Relaxed surfaces of ScBiCa (P4/nmm)

Miller indices refer to the conventional cell with roughly a = 4.6 Å, c = 8.2 Å. A slab's termination, or an adsorbate's site, needn't be the most stable one. Unless it was free, the lattice is the bulk crystal's, which may come from another functional.

A (001) slab (8 Bi, 8 Ca and 8 Sc atoms), relaxed in r2SCAN:
24
Lattice="4.5331 0 0 0 4.5331 0 0 0 45.9938" pbc="T T F"
Ca 1.133 1.133 7.59
Bi 3.4 3.4 8.166
Sc 3.4 1.133 10.352
Sc 1.133 3.4 10.352
Bi 1.133 1.133 12.56
Ca 3.4 3.4 13.285
Ca 1.133 1.133 15.899
Bi 3.4 3.4 16.628
Sc 3.4 1.133 18.821
Sc 1.133 3.4 18.821
Bi 1.133 1.133 20.983
Ca 3.4 3.4 21.679
Ca 1.133 1.133 24.314
Bi 3.4 3.4 25.011
Sc 3.4 1.133 27.172
Sc 1.133 3.4 27.172
Bi 1.133 1.133 29.365
Ca 3.4 3.4 30.095
Ca 1.133 1.133 32.709
Bi 3.4 3.4 33.433
Sc 3.4 1.133 35.641
Sc 1.133 3.4 35.641
Bi 1.133 1.133 37.828
Ca 3.4 3.4 38.406
